Relaxed structures from a DFT study of these cases:
- atomic P on the Ru(0001) surface; 1.7 P atoms/nm²
- subsurface interstitial P under the Ru(0001) surface; 1.7 P atoms/nm²
- inward diffusion of P at the Ru(0001) surface; 1.7 P atoms/nm²
- outward diffusion of P at the Ru(0001) surface; 1.7 P atoms/nm²
- the transition state for diffusion of P into the Ru(0001) surface; 1.7 P atoms/nm²

They can include metastable forms, forms that only their symmetry keeps from distorting, and reference structures, such as a clean host or a free molecule. Many lattices were held, and may come from another functional. Learned potentials proposed many of the starting structures, and made any amorphous part.

A slab (1 P and 54 Ru atoms), relaxed in rev-vdW-DF2 with the first 18 atoms held:
55
Lattice="8.127 0 0 -4.0635 7.0382 0 0 0 24.2" pbc="T T F"
Ru 0 1.564 5.5
Ru 2.709 1.564 5.5
Ru 5.418 1.564 5.5
Ru -1.355 3.91 5.5
Ru 1.354 3.91 5.5
Ru 4.064 3.91 5.5
Ru -2.709 6.256 5.5
Ru 0 6.256 5.5
Ru 2.709 6.256 5.5
Ru 1.355 0.782 7.637
Ru 4.064 0.782 7.637
Ru 6.772 0.782 7.637
Ru 0 3.128 7.637
Ru 2.709 3.128 7.637
Ru 5.418 3.128 7.637
Ru -1.355 5.474 7.637
Ru 1.355 5.474 7.637
Ru 4.064 5.474 7.637
Ru 0 1.564 9.743
Ru 2.708 1.561 9.758
Ru 5.419 1.561 9.758
Ru -1.352 3.911 9.758
Ru 1.352 3.911 9.758
Ru 4.064 3.91 9.751
Ru -2.707 6.258 9.758
Ru 0 6.256 9.755
Ru 2.707 6.258 9.758
Ru 1.351 0.784 11.927
Ru 4.063 0.784 11.926
Ru 6.775 0.783 11.927
Ru 0 3.125 11.927
Ru 2.708 3.127 11.904
Ru 5.419 3.127 11.903
Ru -1.356 5.473 11.926
Ru 1.356 5.473 11.926
Ru 4.064 5.475 11.903
Ru 0 1.564 14.06
Ru 2.709 1.568 14.057
Ru 5.418 1.568 14.057
Ru -1.359 3.907 14.057
Ru 1.359 3.907 14.057
Ru 4.064 3.909 14.06
Ru -2.713 6.253 14.057
Ru 0 6.256 14.053
Ru 2.714 6.253 14.057
Ru 4.063 0.78 16.117
Ru 2.74 3.145 16.11
Ru 5.388 3.145 16.111
Ru 4.064 5.438 16.111
Ru -1.353 5.474 16.117
Ru 1.354 5.474 16.117
Ru 1.428 0.739 16.162
Ru 6.699 0.739 16.161
Ru 0 3.212 16.162
P 0 1.563 17.776

A slab (1 P and 54 Ru atoms), relaxed in rev-vdW-DF2 with the first 18 atoms held:
55
Lattice="8.127 0 0 -4.0635 7.0382 0 0 0 24.2" pbc="T T F"
Ru 0 1.564 5.5
Ru 2.709 1.564 5.5
Ru 5.418 1.564 5.5
Ru -1.355 3.91 5.5
Ru 1.354 3.91 5.5
Ru 4.064 3.91 5.5
Ru -2.709 6.256 5.5
Ru 0 6.256 5.5
Ru 2.709 6.256 5.5
Ru 1.355 0.782 7.637
Ru 4.064 0.782 7.637
Ru 6.772 0.782 7.637
Ru 0 3.128 7.637
Ru 2.709 3.128 7.637
Ru 5.418 3.128 7.637
Ru -1.355 5.474 7.637
Ru 1.355 5.474 7.637
Ru 4.064 5.474 7.637
Ru 0 1.565 9.754
Ru 2.708 1.563 9.757
Ru 5.42 1.563 9.757
Ru -1.351 3.912 9.757
Ru 1.352 3.912 9.757
Ru 4.064 3.911 9.757
Ru -2.708 6.255 9.754
Ru 0 6.253 9.757
Ru 2.708 6.255 9.754
Ru 1.36 0.784 11.916
Ru 4.064 0.782 11.92
Ru 6.769 0.784 11.916
Ru 0.001 3.127 11.935
Ru 2.71 3.128 11.92
Ru 5.418 3.127 11.92
Ru -1.354 5.474 11.935
Ru 1.356 5.474 11.935
Ru 4.064 5.468 11.916
Ru 0.001 1.551 14.035
Ru -2.719 6.262 14.036
Ru 2.721 6.262 14.035
Ru 2.704 1.56 14.066
Ru 5.425 1.56 14.066
Ru -1.354 3.909 14.063
Ru 1.356 3.909 14.063
Ru 4.065 3.917 14.066
Ru 0.001 6.256 14.064
Ru 1.361 0.785 16.106
Ru 4.065 0.814 16.122
Ru 6.768 0.785 16.106
Ru 2.738 3.112 16.122
Ru 5.392 3.112 16.122
Ru 4.064 5.467 16.106
Ru 0.001 3.128 16.169
Ru -1.352 5.473 16.171
Ru 1.355 5.473 16.17
P 0.002 4.69 17.909

A slab (1 P and 54 Ru atoms), relaxed in rev-vdW-DF2 with the first 18 atoms held:
55
Lattice="8.127 0 0 -4.0635 7.0382 0 0 0 24.2" pbc="T T F"
Ru 0 1.564 5.5
Ru 2.709 1.564 5.5
Ru 5.418 1.564 5.5
Ru -1.355 3.91 5.5
Ru 1.354 3.91 5.5
Ru 4.064 3.91 5.5
Ru -2.709 6.256 5.5
Ru 0 6.256 5.5
Ru 2.709 6.256 5.5
Ru 1.355 0.782 7.637
Ru 4.064 0.782 7.637
Ru 6.772 0.782 7.637
Ru 0 3.128 7.637
Ru 2.709 3.128 7.637
Ru 5.418 3.128 7.637
Ru -1.355 5.474 7.637
Ru 1.355 5.474 7.637
Ru 4.064 5.474 7.637
Ru 1.354 3.909 9.749
Ru 0.001 1.567 9.753
Ru 2.709 1.564 9.765
Ru 5.416 1.563 9.76
Ru -1.351 3.91 9.753
Ru 4.063 3.906 9.757
Ru -2.708 6.257 9.752
Ru 0 6.255 9.765
Ru 2.705 6.257 9.757
Ru 1.351 0.772 11.908
Ru 4.063 0.78 11.933
Ru 6.768 0.778 11.912
Ru 0.001 3.128 11.938
Ru 2.705 3.125 11.919
Ru 5.413 3.125 11.912
Ru -1.364 5.475 11.908
Ru 1.35 5.471 11.919
Ru 4.059 5.471 11.911
Ru -1.357 3.913 14.05
Ru 1.355 3.908 14.037
Ru 0.002 1.557 14.05
Ru 2.701 1.556 14.065
Ru 5.413 1.56 14.059
Ru 4.063 3.902 14.051
Ru -2.711 6.253 14.069
Ru -0.009 6.251 14.065
Ru 2.703 6.256 14.052
P -0.453 2.865 16.009
Ru 6.718 0.683 16.148
Ru 4.065 0.781 16.132
Ru 2.759 3.075 16.145
Ru 5.306 3.128 16.148
Ru 1.335 5.541 16.146
Ru 4.075 5.479 16.101
Ru 1.391 0.713 16.158
Ru -1.394 5.537 16.158
Ru 0.879 3.633 17.536

A slab (1 P and 54 Ru atoms), relaxed in rev-vdW-DF2 with the first 18 atoms held:
55
Lattice="8.127 0 0 -4.0635 7.0382 0 0 0 24.2" pbc="T T F"
Ru 0 1.564 5.5
Ru 2.709 1.564 5.5
Ru 5.418 1.564 5.5
Ru -1.355 3.91 5.5
Ru 1.354 3.91 5.5
Ru 4.064 3.91 5.5
Ru -2.709 6.256 5.5
Ru 0 6.256 5.5
Ru 2.709 6.256 5.5
Ru 1.355 0.782 7.637
Ru 4.064 0.782 7.637
Ru 6.772 0.782 7.637
Ru 0 3.128 7.637
Ru 2.709 3.128 7.637
Ru 5.418 3.128 7.637
Ru -1.355 5.474 7.637
Ru 1.355 5.474 7.637
Ru 4.064 5.474 7.637
Ru 5.377 1.566 9.734
Ru -1.378 3.945 9.733
Ru 1.422 3.924 9.693
Ru 2.731 6.192 9.694
Ru -0.005 1.567 9.756
Ru 2.686 1.559 9.802
Ru 4.074 3.904 9.777
Ru -2.717 6.279 9.802
Ru -0.007 6.26 9.776
Ru 6.582 0.574 11.73
Ru 0.086 3.401 11.727
Ru 4.012 0.782 11.995
Ru 2.735 3.12 12.011
Ru 5.428 3.122 11.95
Ru -1.381 5.52 11.995
Ru 4.083 5.456 12.011
Ru 1.286 0.822 12.079
Ru 1.395 5.452 12.068
P -0.789 2.025 13.055
Ru 2.782 1.529 14.194
Ru 5.426 1.508 14.247
Ru 1.391 3.839 14.207
Ru -1.305 3.933 14.247
Ru 4.104 3.885 14.181
Ru -2.643 6.209 14.193
Ru 0.045 6.23 14.186
Ru 2.786 6.255 14.207
Ru 0.25 1.411 14.761
Ru 1.433 5.426 16.24
Ru 4.159 0.721 16.3
Ru 2.793 3.095 16.27
Ru 5.465 3.101 16.278
Ru -1.255 5.422 16.301
Ru 4.134 5.416 16.271
Ru 0.088 3.21 16.45
Ru 6.742 0.661 16.452
Ru 1.655 0.613 16.614

A slab (1 P and 54 Ru atoms), relaxed in rev-vdW-DF2 with the first 18 atoms held:
55
Lattice="8.127 0 0 -4.0635 7.0382 0 0 0 24.2" pbc="T T F"
Ru 0 1.564 5.5
Ru 2.709 1.564 5.5
Ru 5.418 1.564 5.5
Ru -1.355 3.91 5.5
Ru 1.354 3.91 5.5
Ru 4.064 3.91 5.5
Ru -2.709 6.256 5.5
Ru 0 6.256 5.5
Ru 2.709 6.256 5.5
Ru 1.355 0.782 7.637
Ru 4.064 0.782 7.637
Ru 6.772 0.782 7.637
Ru 0 3.128 7.637
Ru 2.709 3.128 7.637
Ru 5.418 3.128 7.637
Ru -1.355 5.474 7.637
Ru 1.355 5.474 7.637
Ru 4.064 5.474 7.637
Ru 0.082 6.305 9.642
Ru -1.351 3.87 9.723
Ru -2.74 6.278 9.725
Ru -0.009 1.558 9.784
Ru 2.693 1.562 9.789
Ru 5.414 1.558 9.76
Ru 1.346 3.897 9.788
Ru 4.041 3.898 9.781
Ru 2.701 6.257 9.759
Ru -1.188 5.56 11.607
Ru 5.363 3.025 11.93
Ru 3.937 5.478 11.928
Ru 1.311 0.759 11.999
Ru 4.026 0.773 12.015
Ru 6.724 0.755 12.008
Ru -0.038 3.1 11.997
Ru 2.66 3.1 12.006
Ru 1.327 5.448 12.016
P -2.391 4.893 13.171
Ru -0.064 1.532 14.129
Ru -0.199 6.146 14.148
Ru 2.61 1.528 14.191
Ru 5.305 1.472 14.201
Ru 1.271 3.846 14.191
Ru 2.566 6.208 14.202
Ru 3.945 3.845 14.271
Ru -1.368 3.589 14.489
Ru -3.006 6.414 14.503
Ru 3.941 0.685 16.24
Ru 1.204 5.42 16.241
Ru 6.632 0.704 16.281
Ru 2.618 3.078 16.302
Ru 5.267 2.998 16.389
Ru -1.465 5.411 16.37
Ru 3.868 5.408 16.396
Ru 1.315 0.821 16.474
Ru 0.005 3.072 16.465

A slab (1 P and 54 Ru atoms), relaxed in rev-vdW-DF2 with the first 18 atoms held:
55
Lattice="8.127 0 0 -4.0635 7.0382 0 0 0 24.2" pbc="T T F"
Ru 0 1.564 5.5
Ru 2.709 1.564 5.5
Ru 5.418 1.564 5.5
Ru -1.355 3.91 5.5
Ru 1.354 3.91 5.5
Ru 4.064 3.91 5.5
Ru -2.709 6.256 5.5
Ru 0 6.256 5.5
Ru 2.709 6.256 5.5
Ru 1.355 0.782 7.637
Ru 4.064 0.782 7.637
Ru 6.772 0.782 7.637
Ru 0 3.128 7.637
Ru 2.709 3.128 7.637
Ru 5.418 3.128 7.637
Ru -1.355 5.474 7.637
Ru 1.355 5.474 7.637
Ru 4.064 5.474 7.637
Ru 0 1.558 9.747
Ru 1.351 3.911 9.748
Ru 4.065 3.914 9.747
Ru 2.704 1.558 9.753
Ru 5.42 1.559 9.756
Ru -1.354 3.911 9.753
Ru -2.708 6.257 9.785
Ru -0.002 6.256 9.753
Ru 2.712 6.26 9.754
Ru 1.352 0.779 11.937
Ru 4.068 0.788 11.907
Ru 6.771 0.787 11.918
Ru 0.006 3.126 11.915
Ru 2.702 3.128 11.89
Ru 5.416 3.118 11.882
Ru -1.36 5.477 11.946
Ru 1.356 5.466 11.908
Ru 4.074 5.475 11.949
Ru 2.732 1.588 14.038
Ru -1.352 3.857 14.03
Ru 4.045 3.853 14.049
P -2.731 6.188 13.981
Ru 0.044 6.278 14.033
Ru 2.65 6.265 14.04
Ru -0.033 1.588 14.07
Ru 5.42 1.562 14.058
Ru 1.353 3.906 14.051
Ru -1.405 5.497 16.015
Ru 4.078 5.468 16.025
Ru 1.412 0.715 16.098
Ru 4.069 0.801 16.117
Ru 2.728 3.132 16.12
Ru 5.387 3.133 16.116
Ru 1.352 5.489 16.11
Ru 6.665 0.733 16.196
Ru -0.028 3.265 16.16
Ru 0.055 1.579 17.844
